Relaxed structures from a DFT study of the reaction Hf(NMe2)4 → Hf(NMe2)3* + NMe2* (dissociative adsorption) on bare Ir(111)

They can include metastable forms and reference structures, such as a clean host or a free molecule. Learned potentials proposed many of the starting structures, and made any amorphous part.

A slab (C8H24HfIr64N4), relaxed in r2SCAN+rVV10 with the first 32 atoms held:
101
Lattice="10.8437 0 0 -5.4218 9.3909 0 0 0 25" pbc="T T F"
Ir 0 1.565 6
Ir 2.711 1.565 6
Ir 5.422 1.565 6
Ir 8.133 1.565 6
Ir -1.355 3.913 6
Ir 1.355 3.913 6
Ir 4.066 3.913 6
Ir 6.777 3.913 6
Ir -2.711 6.261 6
Ir 0 6.261 6
Ir 2.711 6.261 6
Ir 5.422 6.261 6
Ir -4.066 8.608 6
Ir -1.355 8.608 6
Ir 1.355 8.608 6
Ir 4.066 8.608 6
Ir 1.355 0.783 8.213
Ir 4.066 0.783 8.213
Ir 6.777 0.783 8.213
Ir 9.488 0.783 8.213
Ir 0 3.13 8.213
Ir 2.711 3.13 8.213
Ir 5.422 3.13 8.213
Ir 8.133 3.13 8.213
Ir -1.356 5.478 8.213
Ir 1.355 5.478 8.213
Ir 4.066 5.478 8.213
Ir 6.777 5.478 8.213
Ir -2.711 7.826 8.213
Ir 0 7.826 8.213
Ir 2.711 7.826 8.213
Ir 5.422 7.826 8.213
Ir 0.009 0.025 10.407
Ir 2.699 0.024 10.407
Ir 5.412 0.005 10.372
Ir 8.138 0.006 10.373
Ir -1.333 2.348 10.406
Ir 4.04 2.347 10.404
Ir 6.774 2.353 10.373
Ir -2.707 4.693 10.374
Ir 0.012 4.676 10.406
Ir 2.694 4.676 10.406
Ir 5.412 4.694 10.373
Ir -1.362 7.043 10.372
Ir 1.353 7.036 10.372
Ir 4.067 7.043 10.373
Ir -4.07 7.054 10.374
Ir 1.354 2.349 10.533
Ir 5.451 1.56 12.535
Ir 8.106 1.562 12.533
Ir -0.013 6.288 12.535
Ir 2.722 6.288 12.535
Ir -1.336 8.583 12.537
Ir 4.05 8.586 12.535
Ir -1.384 3.931 12.553
Ir 4.096 3.931 12.553
Ir 6.778 3.923 12.554
Ir -2.718 6.255 12.556
Ir 5.431 6.255 12.555
Ir -4.066 8.574 12.554
Ir 1.354 8.607 12.55
Ir -0.07 1.522 12.808
Ir 2.788 1.518 12.784
Ir 1.355 4.001 12.781
N 3.183 1.295 14.94
H 5.298 1.411 14.922
N 1.355 4.453 14.938
H 2.516 6.224 14.938
N -0.508 1.272 14.976
H 8.223 1.432 14.955
H 3.996 8.753 14.966
Hf 1.333 2.333 15.12
H 9.066 2.968 15.139
H -0.754 4.632 15.132
H 0.111 6.161 15.121
H 5.749 8.715 15.138
H -3.143 8.773 15.141
H -1.386 8.752 15.115
H 4.488 2.961 15.154
H 3.45 4.743 15.155
C 4.432 1.902 15.407
C 9.098 1.919 15.424
C 2.507 5.224 15.413
C 4.858 9.269 15.428
C 0.159 5.118 15.474
C -2.261 9.317 15.476
H 4.533 1.763 16.489
H 8.992 1.827 16.511
H 2.436 5.368 16.498
H 4.733 9.226 16.516
H 0.2 5.111 16.571
H -2.238 9.356 16.573
N 1.301 2.314 17.21
H 3.144 3.361 17.172
H -0.463 1.319 17.79
C 2.424 2.947 17.879
C 0.407 1.806 18.223
H 2.97 2.234 18.519
H 2.096 3.773 18.53
H 0.908 1.071 18.874
H 0.042 2.611 18.882

A slab (C8H24HfIr64N4), relaxed in r2SCAN+rVV10 with the first 32 atoms held:
101
Lattice="10.8437 0 0 -5.4218 9.3909 0 0 0 25" pbc="T T F"
Ir 0 1.565 6
Ir 2.711 1.565 6
Ir 5.422 1.565 6
Ir 8.133 1.565 6
Ir -1.355 3.913 6
Ir 1.355 3.913 6
Ir 4.066 3.913 6
Ir 6.777 3.913 6
Ir -2.711 6.261 6
Ir 0 6.261 6
Ir 2.711 6.261 6
Ir 5.422 6.261 6
Ir -4.066 8.608 6
Ir -1.355 8.608 6
Ir 1.355 8.608 6
Ir 4.066 8.608 6
Ir 1.355 0.783 8.213
Ir 4.066 0.783 8.213
Ir 6.777 0.783 8.213
Ir 9.488 0.783 8.213
Ir 0 3.13 8.213
Ir 2.711 3.13 8.213
Ir 5.422 3.13 8.213
Ir 8.133 3.13 8.213
Ir -1.356 5.478 8.213
Ir 1.355 5.478 8.213
Ir 4.066 5.478 8.213
Ir 6.777 5.478 8.213
Ir -2.711 7.826 8.213
Ir 0 7.826 8.213
Ir 2.711 7.826 8.213
Ir 5.422 7.826 8.213
Ir 0.001 0.003 10.39
Ir 2.708 0.03 10.418
Ir 5.414 0.002 10.388
Ir -1.352 2.35 10.384
Ir 1.368 2.347 10.408
Ir 6.768 2.35 10.383
Ir 4.049 2.351 10.409
Ir 0.001 4.702 10.371
Ir 2.708 4.697 10.426
Ir 5.418 4.703 10.371
Ir 8.129 4.697 10.389
Ir -1.356 7.045 10.389
Ir 1.37 7.032 10.415
Ir 4.049 7.031 10.417
Ir 6.771 7.047 10.391
Ir 2.708 9.385 10.385
Ir -0.018 1.567 12.559
Ir 5.44 1.563 12.557
Ir 8.133 1.566 12.563
Ir -1.359 3.908 12.561
Ir 1.323 3.908 12.583
Ir 4.099 3.913 12.586
Ir 6.781 3.911 12.56
Ir -2.709 6.257 12.568
Ir -0.021 6.254 12.555
Ir 5.445 6.251 12.561
Ir -4.071 8.591 12.562
Ir -1.349 8.59 12.561
Ir 1.358 8.623 12.558
Ir 4.063 8.623 12.559
Ir 2.714 1.548 12.745
Ir 2.71 6.26 12.748
N 2.722 1.576 14.866
N 2.704 6.244 14.87
H 4.822 1.349 15.064
H 0.623 1.396 15.115
H 5.88 3.235 15.112
Hf 2.712 3.91 15.081
H -0.456 4.61 15.092
H 4.805 6.418 15.107
H 0.606 6.486 15.069
H 3.927 7.967 15.096
H -3.917 9.239 15.082
H 1.535 7.99 15.197
H -1.517 9.228 15.182
C 1.546 0.898 15.424
C 3.896 0.91 15.441
C 1.535 6.916 15.449
C 3.885 6.915 15.427
C 5.723 3.642 16.113
C -0.308 4.192 16.09
H -0.955 3.304 16.166
H 6.362 4.534 16.202
N 1.08 3.844 16.318
N 4.331 3.975 16.336
H 1.605 0.895 16.518
H 3.876 1.012 16.535
H 1.554 6.806 16.542
H 3.832 6.904 16.522
H 6.083 2.903 16.846
H -0.667 4.927 16.828
C 1.216 3.255 17.639
C 4.181 4.549 17.663
H 0.495 2.436 17.776
H 2.216 2.842 17.798
H 3.178 4.953 17.818
H 4.896 5.37 17.814
H 1.025 3.99 18.436
H 4.372 3.806 18.452

A slab (C8H24HfIr64N4), relaxed in r2SCAN+rVV10 with the first 32 atoms held:
101
Lattice="10.8437 0 0 -5.4218 9.3909 0 0 0 25" pbc="T T F"
Ir 0 1.565 6
Ir 2.711 1.565 6
Ir 5.422 1.565 6
Ir 8.133 1.565 6
Ir -1.355 3.913 6
Ir 1.355 3.913 6
Ir 4.066 3.913 6
Ir 6.777 3.913 6
Ir -2.711 6.261 6
Ir 0 6.261 6
Ir 2.711 6.261 6
Ir 5.422 6.261 6
Ir -4.066 8.608 6
Ir -1.355 8.608 6
Ir 1.355 8.608 6
Ir 4.066 8.608 6
Ir 1.355 0.783 8.213
Ir 4.066 0.783 8.213
Ir 6.777 0.783 8.213
Ir 9.488 0.783 8.213
Ir 0 3.13 8.213
Ir 2.711 3.13 8.213
Ir 5.422 3.13 8.213
Ir 8.133 3.13 8.213
Ir -1.356 5.478 8.213
Ir 1.355 5.478 8.213
Ir 4.066 5.478 8.213
Ir 6.777 5.478 8.213
Ir -2.711 7.826 8.213
Ir 0 7.826 8.213
Ir 2.711 7.826 8.213
Ir 5.422 7.826 8.213
Ir 0.003 0.012 10.377
Ir 2.709 0.012 10.385
Ir 5.414 0.011 10.377
Ir 8.13 0.002 10.369
Ir -1.348 2.35 10.375
Ir 6.764 2.35 10.376
Ir 0.009 4.689 10.388
Ir 5.408 4.689 10.389
Ir 8.129 4.693 10.37
Ir -1.355 7.047 10.372
Ir 1.358 7.036 10.376
Ir 4.058 7.035 10.377
Ir 6.769 7.048 10.373
Ir 1.377 2.361 10.469
Ir 4.039 2.361 10.469
Ir 2.708 4.669 10.47
Ir -1.381 3.914 12.534
Ir 6.805 3.914 12.534
Ir -0.015 6.28 12.533
Ir 5.438 6.282 12.534
Ir -4.077 8.588 12.532
Ir -1.345 8.589 12.532
Ir -0.028 1.549 12.559
Ir 5.451 1.549 12.561
Ir 8.132 1.554 12.553
Ir -2.71 6.259 12.551
Ir 2.712 6.296 12.558
Ir 1.366 8.615 12.553
Ir 4.057 8.614 12.554
Ir 2.712 1.495 12.822
Ir 1.289 3.952 12.795
Ir 4.136 3.952 12.793
N 4.53 4.182 14.949
H -0.071 6.076 14.921
H 5.469 6.082 14.938
H -1.501 8.63 14.931
N 2.708 0.979 14.988
N 0.889 4.187 14.951
H -3.909 8.618 14.968
H 0.604 0.725 15.147
H 5.743 2.45 15.15
Hf 2.709 3.101 15.144
H -1.214 3.944 15.106
H 6.634 3.963 15.111
H 4.812 0.741 15.173
H -0.306 2.442 15.158
H 3.722 6.137 15.169
H 1.675 6.152 15.166
C 1.528 0.229 15.434
C 3.888 0.227 15.429
C 0.784 5.574 15.413
C 4.616 5.568 15.421
C -0.287 3.481 15.481
C 5.711 3.487 15.48
H 1.555 0.094 16.522
H 3.846 0.055 16.511
H 0.606 5.593 16.494
H 4.785 5.581 16.504
H -0.277 3.533 16.578
H 5.696 3.531 16.577
N 2.708 3.063 17.232
H 2.681 5.182 17.195
H 2.754 1.036 17.803
C 2.683 4.35 17.902
C 2.72 2.031 18.241
H 1.789 4.461 18.537
H 3.559 4.484 18.557
H 1.825 2.081 18.882
H 3.591 2.129 18.908

A slab (C8H24HfIr64N4), relaxed in r2SCAN+rVV10 with the first 32 atoms held:
101
Lattice="10.8437 0 0 -5.4218 9.3909 0 0 0 25" pbc="T T F"
Ir 0 1.565 6
Ir 2.711 1.565 6
Ir 5.422 1.565 6
Ir 8.133 1.565 6
Ir -1.356 3.913 6
Ir 1.356 3.913 6
Ir 4.066 3.913 6
Ir 6.777 3.913 6
Ir -2.711 6.261 6
Ir 0 6.261 6
Ir 2.711 6.261 6
Ir 5.422 6.261 6
Ir -4.066 8.608 6
Ir -1.356 8.608 6
Ir 1.356 8.608 6
Ir 4.066 8.608 6
Ir 1.356 0.783 8.214
Ir 4.066 0.783 8.214
Ir 6.777 0.783 8.214
Ir 9.488 0.783 8.214
Ir 0 3.13 8.214
Ir 2.711 3.13 8.214
Ir 5.422 3.13 8.214
Ir 8.133 3.13 8.214
Ir -1.356 5.478 8.214
Ir 1.356 5.478 8.214
Ir 4.066 5.478 8.214
Ir 6.777 5.478 8.214
Ir -2.711 7.826 8.214
Ir 0 7.826 8.214
Ir 2.711 7.826 8.214
Ir 5.422 7.826 8.214
Ir 0.001 0.003 10.391
Ir 2.708 0.03 10.419
Ir 5.415 0.002 10.389
Ir 1.368 2.348 10.408
Ir -1.352 2.35 10.385
Ir 4.049 2.351 10.409
Ir 6.769 2.35 10.384
Ir 0.002 4.702 10.372
Ir 2.708 4.697 10.426
Ir 5.417 4.702 10.372
Ir 8.129 4.698 10.389
Ir -1.355 7.045 10.39
Ir 1.37 7.032 10.414
Ir 4.049 7.031 10.416
Ir 6.771 7.047 10.391
Ir 2.708 9.386 10.386
Ir -0.018 1.567 12.56
Ir 5.44 1.563 12.556
Ir 8.133 1.568 12.564
Ir -1.36 3.908 12.562
Ir 1.324 3.909 12.584
Ir 4.099 3.913 12.586
Ir 6.782 3.911 12.561
Ir -2.71 6.257 12.569
Ir -0.022 6.254 12.555
Ir 5.445 6.251 12.56
Ir -4.072 8.591 12.562
Ir -1.349 8.591 12.561
Ir 1.358 8.624 12.558
Ir 4.063 8.624 12.559
Ir 2.714 1.549 12.746
Ir 2.71 6.261 12.746
N 2.718 1.581 14.865
N 2.705 6.248 14.868
H 4.817 1.345 15.069
H 0.618 1.409 15.11
H 5.875 3.225 15.103
Hf 2.713 3.918 15.082
H -0.451 4.611 15.091
H 4.806 6.423 15.108
H 0.607 6.493 15.067
H 3.927 7.972 15.092
H -3.927 9.249 15.093
H 1.537 7.995 15.193
H -1.529 9.229 15.192
C 1.539 0.91 15.425
C 3.888 0.912 15.446
C 1.536 6.921 15.447
C 3.885 6.92 15.425
C 5.725 3.637 16.103
C -0.304 4.199 16.091
H -0.95 3.311 16.171
H 6.369 4.526 16.185
N 1.084 3.854 16.324
N 4.335 3.978 16.331
H 1.594 0.918 16.52
H 3.867 1.019 16.539
H 1.555 6.814 16.539
H 3.832 6.913 16.52
H 6.085 2.899 16.837
H -0.664 4.938 16.824
C 1.219 3.273 17.649
C 4.196 4.558 17.656
H 0.497 2.456 17.79
H 2.218 2.862 17.813
H 3.196 4.967 17.818
H 4.916 5.376 17.8
H 4.389 3.816 18.447
H 1.024 4.014 18.439

A slab (C8H24HfIr64N4), relaxed in r2SCAN+rVV10 with the first 32 atoms held:
101
Lattice="10.8437 0 0 -5.4218 9.3909 0 0 0 25" pbc="T T F"
Ir 0 1.565 6
Ir 2.711 1.565 6
Ir 5.422 1.565 6
Ir 8.133 1.565 6
Ir -1.355 3.913 6
Ir 1.355 3.913 6
Ir 4.066 3.913 6
Ir 6.777 3.913 6
Ir -2.711 6.261 6
Ir 0 6.261 6
Ir 2.711 6.261 6
Ir 5.422 6.261 6
Ir -4.066 8.608 6
Ir -1.355 8.608 6
Ir 1.355 8.608 6
Ir 4.066 8.608 6
Ir 1.355 0.783 8.213
Ir 4.066 0.783 8.213
Ir 6.777 0.783 8.213
Ir 9.488 0.783 8.213
Ir 0 3.13 8.213
Ir 2.711 3.13 8.213
Ir 5.422 3.13 8.213
Ir 8.133 3.13 8.213
Ir -1.356 5.478 8.213
Ir 1.355 5.478 8.213
Ir 4.066 5.478 8.213
Ir 6.777 5.478 8.213
Ir -2.711 7.826 8.213
Ir 0 7.826 8.213
Ir 2.711 7.826 8.213
Ir 5.422 7.826 8.213
Ir 2.704 0.007 10.373
Ir 5.418 0.007 10.373
Ir 8.132 0.017 10.4
Ir 10.831 0.008 10.37
Ir 6.795 2.346 10.416
Ir 1.343 2.362 10.39
Ir 4.059 2.357 10.387
Ir 2.705 4.687 10.383
Ir 5.399 4.682 10.415
Ir 8.136 4.679 10.413
Ir -1.359 7.029 10.372
Ir 1.348 7.038 10.37
Ir 6.771 7.042 10.375
Ir 4.065 7.055 10.372
Ir 9.48 2.353 10.472
Ir 0.007 4.665 10.471
Ir 2.703 1.501 12.528
Ir 5.4 1.555 12.548
Ir -2.727 6.299 12.544
Ir 2.71 6.328 12.518
Ir 1.313 8.598 12.539
Ir 4.096 8.597 12.549
Ir 0.039 1.538 12.621
Ir 6.746 3.92 12.559
Ir 0 6.294 12.555
Ir 5.431 6.269 12.556
Ir -4.071 8.602 12.562
Ir -1.362 8.604 12.556
Ir 1.431 3.94 12.7
Ir 4.059 3.936 12.666
Ir -1.368 4.005 12.744
Ir 8.063 1.508 12.758
N 2.866 3.935 14.394
H 2.859 1.826 14.726
H 2.761 6.044 14.724
Hf -1.033 2.172 14.882
N 7.908 1.219 14.95
N -1.45 4.256 14.967
H 7.298 4.551 15.043
H -0.123 5.911 15.132
H 1.788 8.609 15.107
H 3.55 8.77 15.102
H 6.501 2.782 15.188
H 5.832 1.157 15.304
C 2.956 2.771 15.282
H 0.626 4.331 15.325
C 3.027 5.116 15.256
H -2.588 6.011 15.256
C -2.633 4.938 15.494
H -4.445 9.213 15.53
C 2.624 9.235 15.458
C 6.7 1.781 15.56
C -0.273 4.904 15.556
H 4.071 5.202 15.577
H 3.927 2.764 15.792
H 2.15 2.798 16.026
H 2.387 5.036 16.143
C 0.853 0.248 16.531
N -0.008 1.411 16.485
H -2.677 4.823 16.587
H -0.394 4.989 16.644
H 2.629 9.254 16.556
H 6.805 1.799 16.655
H 1.856 0.5 16.912
H -4.98 8.859 17.19
H -0.856 2.873 17.745
C -0.162 2.024 17.786
H 0.794 2.404 18.183
H -0.561 1.315 18.528

A slab (C8H24HfIr64N4), relaxed in r2SCAN+rVV10 with the first 32 atoms held:
101
Lattice="10.8437 0 0 -5.4218 9.3909 0 0 0 25" pbc="T T F"
Ir 0 1.565 6
Ir 2.711 1.565 6
Ir 5.422 1.565 6
Ir 8.133 1.565 6
Ir -1.355 3.913 6
Ir 1.355 3.913 6
Ir 4.066 3.913 6
Ir 6.777 3.913 6
Ir -2.711 6.261 6
Ir 0 6.261 6
Ir 2.711 6.261 6
Ir 5.422 6.261 6
Ir -4.066 8.608 6
Ir -1.355 8.608 6
Ir 1.355 8.608 6
Ir 4.066 8.608 6
Ir 1.355 0.783 8.213
Ir 4.066 0.783 8.213
Ir 6.777 0.783 8.213
Ir 9.488 0.783 8.213
Ir 0 3.13 8.213
Ir 2.711 3.13 8.213
Ir 5.422 3.13 8.213
Ir 8.133 3.13 8.213
Ir -1.356 5.478 8.213
Ir 1.355 5.478 8.213
Ir 4.066 5.478 8.213
Ir 6.777 5.478 8.213
Ir -2.711 7.826 8.213
Ir 0 7.826 8.213
Ir 2.711 7.826 8.213
Ir 5.422 7.826 8.213
Ir 0.001 0.014 10.379
Ir 2.705 0.034 10.418
Ir 1.368 2.343 10.419
Ir -1.346 2.364 10.401
Ir 4.056 2.353 10.395
Ir 6.778 2.356 10.373
Ir -2.688 4.691 10.408
Ir 2.698 4.695 10.376
Ir 5.413 4.695 10.384
Ir -4.065 7.045 10.381
Ir -1.349 7.028 10.405
Ir 1.341 7.029 10.403
Ir 4.055 7.038 10.38
Ir -0.012 9.389 10.376
Ir 2.709 9.388 10.371
Ir -0.002 4.695 10.468
Ir 8.113 1.542 12.538
Ir 5.44 1.555 12.542
Ir 6.742 3.909 12.547
Ir -1.354 8.614 12.537
Ir 1.368 8.632 12.539
Ir -0.006 1.535 12.555
Ir 1.408 3.897 12.634
Ir 4.066 3.935 12.562
Ir -2.74 6.267 12.555
Ir 2.739 6.262 12.56
Ir 5.421 6.26 12.566
Ir -4.093 8.58 12.554
Ir 4.065 8.602 12.555
Ir -1.436 3.864 12.738
Ir 2.703 1.545 12.777
Ir 0.005 6.34 12.754
N 2.946 1.327 14.705
H 5.038 1.427 14.865
Hf 0.303 4.532 14.901
N 0.085 6.644 14.925
H 1.22 0.194 15.047
H 8.494 1.639 15.048
N -1.619 3.633 14.963
H -0.597 1.775 15.145
H 2.198 6.814 15.125
H -2.009 6.908 15.131
H 1.336 8.352 15.081
H 4.204 2.925 15.244
H -2.99 5.235 15.171
H -1.061 8.386 15.222
H 7.135 3.633 15.257
C 4.121 1.836 15.351
C 9.313 2.252 15.46
C 8.016 4.227 15.543
C -1.075 7.323 15.506
C 1.282 7.315 15.452
C 1.988 0.734 15.605
H 3.235 4.848 15.957
H 1.501 1.511 16.217
H 2.483 0.033 16.292
H 4.137 1.565 16.414
H 1.239 7.323 16.549
H 9.243 2.243 16.556
H 8.09 4.237 16.64
H -1.041 7.249 16.602
N 1.342 4.245 16.651
C 2.729 4.586 16.891
H 3.278 3.748 17.343
H 2.818 5.442 17.578
H -0.386 3.679 17.718
C 0.685 3.847 17.877
H 1.105 2.915 18.29
H 0.782 4.618 18.656

A slab (C8H24HfIr64N4), relaxed in r2SCAN+rVV10 with the first 32 atoms held:
101
Lattice="10.8437 0 0 -5.4218 9.3909 0 0 0 25" pbc="T T F"
Ir 0 1.565 6
Ir 2.711 1.565 6
Ir 5.422 1.565 6
Ir 8.133 1.565 6
Ir -1.355 3.913 6
Ir 1.355 3.913 6
Ir 4.066 3.913 6
Ir 6.777 3.913 6
Ir -2.711 6.261 6
Ir 0 6.261 6
Ir 2.711 6.261 6
Ir 5.422 6.261 6
Ir -4.066 8.608 6
Ir -1.355 8.608 6
Ir 1.355 8.608 6
Ir 4.066 8.608 6
Ir 1.355 0.783 8.213
Ir 4.066 0.783 8.213
Ir 6.777 0.783 8.213
Ir 9.488 0.783 8.213
Ir 0 3.13 8.213
Ir 2.711 3.13 8.213
Ir 5.422 3.13 8.213
Ir 8.133 3.13 8.213
Ir -1.356 5.478 8.213
Ir 1.355 5.478 8.213
Ir 4.066 5.478 8.213
Ir 6.777 5.478 8.213
Ir -2.711 7.826 8.213
Ir 0 7.826 8.213
Ir 2.711 7.826 8.213
Ir 5.422 7.826 8.213
Ir -0.004 0.008 10.384
Ir 5.424 0.003 10.37
Ir 8.132 0.012 10.38
Ir -1.362 2.359 10.376
Ir 1.345 2.354 10.395
Ir 4.062 2.359 10.377
Ir 6.782 2.367 10.403
Ir 0.01 4.687 10.418
Ir 2.678 4.683 10.419
Ir 5.438 4.697 10.405
Ir -4.051 7.026 10.408
Ir -1.365 7.027 10.401
Ir 1.344 7.035 10.379
Ir 4.065 7.041 10.381
Ir -2.717 9.387 10.374
Ir -2.711 4.697 10.469
Ir 5.408 1.543 12.539
Ir 2.729 1.554 12.543
Ir 4.063 3.909 12.537
Ir -4.08 8.64 12.547
Ir -1.345 8.637 12.537
Ir 8.146 1.54 12.56
Ir -0.019 1.555 12.562
Ir -1.314 3.876 12.634
Ir 0.023 6.281 12.555
Ir 2.722 6.298 12.554
Ir 5.402 6.282 12.555
Ir 1.36 8.613 12.555
Ir 4.068 8.609 12.567
Ir -2.708 6.356 12.738
Ir 1.371 3.928 12.773
Ir 6.712 3.869 12.754
N 1.691 3.824 14.7
H 2.655 1.964 14.843
N 6.49 3.648 14.926
Hf -2.416 4.516 14.9
H 1.819 5.884 15.047
N -2.598 6.63 14.962
H -1.238 8.261 15.048
H 5.642 1.708 15.089
H 7.404 1.735 15.124
H 5.21 5.325 15.132
H -0.478 6.677 15.145
H 0.945 1.932 15.243
H 4.408 3.764 15.221
H 6.172 7.012 15.171
C 1.846 2.551 15.341
H -3.646 8.438 15.254
C 6.513 2.276 15.454
C 5.319 4.31 15.506
C -1.359 7.245 15.46
C -3.718 7.378 15.541
C 1.719 4.949 15.603
H 9.638 1.83 15.95
H 0.792 4.989 16.198
H 2.56 4.864 16.305
H 2.103 2.669 16.401
H 6.49 2.311 16.551
N -1.643 3.765 16.649
H 5.399 4.316 16.603
H -3.688 7.311 16.639
H -1.386 7.31 16.556
C -1.23 2.397 16.885
H -0.225 2.351 17.329
H 8.928 1.884 17.578
H -2.031 5.54 17.718
C -1.637 4.53 17.877
H -0.622 4.636 18.293
H -2.257 4.056 18.654

A slab (C8H24HfIr64N4), relaxed in r2SCAN+rVV10 with the first 32 atoms held:
101
Lattice="10.8437 0 0 -5.4218 9.3909 0 0 0 25" pbc="T T F"
Ir 0 1.565 6
Ir 2.711 1.565 6
Ir 5.422 1.565 6
Ir 8.133 1.565 6
Ir -1.356 3.913 6
Ir 1.356 3.913 6
Ir 4.066 3.913 6
Ir 6.777 3.913 6
Ir -2.711 6.261 6
Ir 0 6.261 6
Ir 2.711 6.261 6
Ir 5.422 6.261 6
Ir -4.066 8.608 6
Ir -1.356 8.608 6
Ir 1.356 8.608 6
Ir 4.066 8.608 6
Ir 1.356 0.783 8.214
Ir 4.066 0.783 8.214
Ir 6.777 0.783 8.214
Ir 9.488 0.783 8.214
Ir 0 3.13 8.214
Ir 2.711 3.13 8.214
Ir 5.422 3.13 8.214
Ir 8.133 3.13 8.214
Ir -1.356 5.478 8.214
Ir 1.356 5.478 8.214
Ir 4.066 5.478 8.214
Ir 6.777 5.478 8.214
Ir -2.711 7.826 8.214
Ir 0 7.826 8.214
Ir 2.711 7.826 8.214
Ir 5.422 7.826 8.214
Ir 0.003 0.008 10.372
Ir 2.719 0.009 10.37
Ir 5.418 0.016 10.4
Ir 8.132 0.007 10.374
Ir 6.756 2.346 10.416
Ir -1.352 2.357 10.388
Ir 1.365 2.362 10.392
Ir -2.694 4.682 10.414
Ir 0.002 4.687 10.382
Ir 5.413 4.677 10.413
Ir 1.357 7.039 10.369
Ir 4.066 7.029 10.373
Ir 6.777 7.041 10.375
Ir -1.361 7.055 10.372
Ir 4.071 2.351 10.472
Ir 2.698 4.666 10.471
Ir 0.008 1.503 12.529
Ir 8.154 1.551 12.549
Ir 0.002 6.326 12.517
Ir 5.438 6.301 12.545
Ir -1.386 8.596 12.55
Ir 1.397 8.599 12.539
Ir 2.673 1.538 12.62
Ir 6.809 3.92 12.56
Ir -2.719 6.268 12.556
Ir 2.711 6.295 12.554
Ir -4.061 8.603 12.563
Ir 4.072 8.604 12.557
Ir -1.346 3.938 12.663
Ir 1.281 3.937 12.701
Ir 4.08 4.005 12.743
Ir 5.493 1.508 12.76
N -0.156 3.937 14.394
H -0.157 1.829 14.729
H -0.044 6.046 14.721
Hf 3.746 2.17 14.882
N 5.65 1.22 14.951
N 4.161 4.256 14.966
H 6.254 4.576 15.037
H 2.81 5.891 15.13
H 0.959 8.622 15.113
H -0.806 8.754 15.098
H 7.032 2.804 15.193
H 7.728 1.189 15.301
C -0.248 2.775 15.284
H 2.086 4.302 15.338
C -0.314 5.12 15.254
H 5.279 6.025 15.252
C 5.337 4.952 15.489
H -3.721 9.196 15.538
C 0.11 9.234 15.459
C 6.851 1.799 15.562
C 2.978 4.889 15.56
H -1.357 5.21 15.575
H -1.216 2.775 15.798
H 0.561 2.799 16.024
H 0.327 5.04 16.141
C 1.832 0.245 16.532
N 2.711 1.391 16.466
H 5.385 4.838 16.583
H 3.105 4.982 16.647
H 0.099 9.254 16.557
H 6.746 1.811 16.657
H 0.834 0.519 16.911
H -3.189 8.86 17.203
H 3.607 2.849 17.7
C 2.89 2.018 17.759
H 1.948 2.432 18.157
H 3.277 1.311 18.507
